Relaxed structures from a DFT study of an O vacancy in amorphous In-Ga-Zn oxide (In:Ga:Zn = 1:3:2)

They can include metastable forms and reference structures, such as a clean host or a free molecule. Learned potentials proposed many of the starting structures, and made any amorphous part.

A periodic cell (Ga36In12O95Zn24), relaxed in HSE06:
167
Lattice="12.9295 0 0 0 12.9295 0 0 0 12.9295" pbc="T T T"
O 10.384 4.99 0.08
Ga 1.15 7.732 0.071
O 1.776 11.485 0.129
Ga 4.184 6.574 0.216
O 2.082 2.055 0.518
O 6.801 1.984 0.595
Ga 3.875 2.011 0.653
O 4.701 10.545 0.734
O 0.391 6.23 0.816
O 5.495 7.761 0.787
O 4.234 0.21 0.948
In 8.483 3.397 0.931
O 5.827 5.281 1.053
Ga 7.189 6.591 1.222
In 11.334 6.265 1.298
Ga 11.037 9.826 1.392
O 0.181 0.716 1.646
O 3.244 5.75 1.61
O 1.516 8.742 1.618
Ga 1.35 10.601 1.698
O 7.285 12.234 1.744
O 10.338 12.589 1.709
O 12.449 10.849 2.028
O 4.28 3.016 2.138
O 8.314 5.084 2.138
Zn 1.422 5.219 2.149
O 10.826 8.075 2.125
O 9.339 10.056 2.148
Ga 6.902 1.099 2.187
Ga 1.321 2.028 2.186
Ga 4.657 4.818 2.402
In 4.954 11.759 2.483
Ga 8.908 11.758 2.521
O 7.447 7.814 2.603
Ga 11.93 12.73 2.641
O 8.419 2.04 2.66
O 0.629 3.59 2.747
O 2.659 11.376 2.813
O 11.141 5.201 3.062
Ga 9.129 8.419 3.129
Ga 2.128 7.982 3.24
Zn 5.724 8.32 3.317
O 5.618 0.707 3.475
O 2.307 1.317 3.63
O 3.882 8.202 3.62
Zn 11.897 3.406 3.704
Ga 9.216 5.083 3.723
O 11.178 1.439 3.786
Zn 4.058 2.082 3.844
O 1.422 6.383 3.827
O 5.462 10.439 4.003
Ga 1.847 12.512 4.033
Ga 9.352 1.469 4.169
O 9.102 12.454 4.202
O 9.469 6.862 4.29
O 12.913 12.496 4.257
O 1.559 9.328 4.368
Zn 11.487 6.579 4.481
O 8.997 9.466 4.706
O 9.95 3.726 4.815
In 5.564 4.868 4.786
In 3.544 9.901 4.942
O 7.687 4.955 5.168
Zn 7.039 9.919 5.191
O 6.422 8.061 5.257
Zn 6.168 1.29 5.4
O 8.034 1.809 5.438
O 4.923 2.882 5.383
Ga 12.104 0.814 5.481
O 2.736 11.853 5.508
Ga 1.356 5.751 5.574
Zn 7.935 6.928 5.583
O 12.468 5.341 5.653
O 12.361 2.698 5.797
O 11.646 8.05 5.779
Zn 0.422 9.001 5.802
Ga 9.463 11.737 5.915
Ga 10.021 8.862 6.131
Ga 8.203 3.452 6.246
O 10.527 0.297 6.332
Ga 11.136 4.024 6.33
O 2.188 4.309 6.287
O 7.737 11.233 6.391
O 5.024 5.625 6.613
O 0.604 0.564 6.721
Zn 5.165 7.624 6.725
O 3.807 8.953 6.739
O 1.227 7.221 6.797
O 10.497 10.488 6.812
Ga 1.543 11.918 6.935
O 5.727 0.312 6.966
In 1.17 2.608 7.045
Zn 3.99 3.881 7.08
O 8.958 7.708 7.07
O 0.522 10.428 7.089
O 9.708 3.112 7.362
O 10.753 5.396 7.505
O 7.005 3.639 7.621
In 12.258 6.736 7.614
Zn 3.992 0.517 7.708
Zn 9.792 1.264 7.848
Ga 6.94 12.126 7.763
O 3.047 2.227 7.885
Zn 2.511 8.224 7.961
Zn 6.272 5.404 8.275
O 2.705 12.114 8.325
O 6.294 7.549 8.36
In 11.886 10.409 8.466
O 8.437 12.879 8.534
Zn 9.563 4.573 8.729
Ga 8.153 7.557 8.695
O 0.085 2.908 8.796
O 11.921 8.366 8.85
Zn 6.157 2.552 8.946
O 5.997 11.157 9.03
O 4.816 4.205 9.061
O 8.164 5.819 9.343
O 3.315 6.965 9.367
O 4.808 1.042 9.55
Zn 6.234 9.238 9.572
O 2.373 9.406 9.584
O 10.507 1.115 9.707
O 12.782 5.946 9.679
Ga 2.074 11.217 9.824
O 8.146 8.914 9.888
O 10.502 10.959 9.907
O 0.254 11.398 9.885
Ga 0.45 4.261 10.033
Ga 3.689 5.322 10.029
Ga 9.478 12.429 10.005
In 3.099 2.196 10.113
In 12.572 1.299 10.228
Ga 5.101 12.236 10.193
O 2.285 4.139 10.251
O 7.238 2.047 10.437
O 9.999 3.982 10.501
Ga 12.057 7.508 10.505
Ga 3.362 8.31 10.646
O 1.621 0.941 10.761
Zn 9.059 2.248 10.821
O 3.525 11.661 10.959
O 10.336 7.274 11.075
O 5.014 9.018 11.053
O 12.681 3.223 11.424
In 8.933 5.71 11.401
Zn 11.894 11.085 11.395
O 4.564 5.601 11.613
O 0.092 8.41 11.733
O 8.928 12.757 11.72
Ga 6.232 1.492 11.827
In 9.088 8.89 11.757
O 5.971 12.616 11.758
O 12.095 0.076 11.925
O 4.632 2.536 11.944
Ga 11.063 3.648 12.01
O 7.681 4.233 12.143
Zn 5.808 4.292 12.204
O 2.848 7.622 12.293
O 7.417 9.934 12.522
O 10.722 9.995 12.549
Zn 7.524 11.812 12.644
Zn 0.99 0.436 12.709
O 9.957 2.324 12.721
O 8.212 7.142 12.738
Ga 5.732 9.287 12.749
Ga 3.586 11.743 12.802
Zn 10.442 0.412 12.868
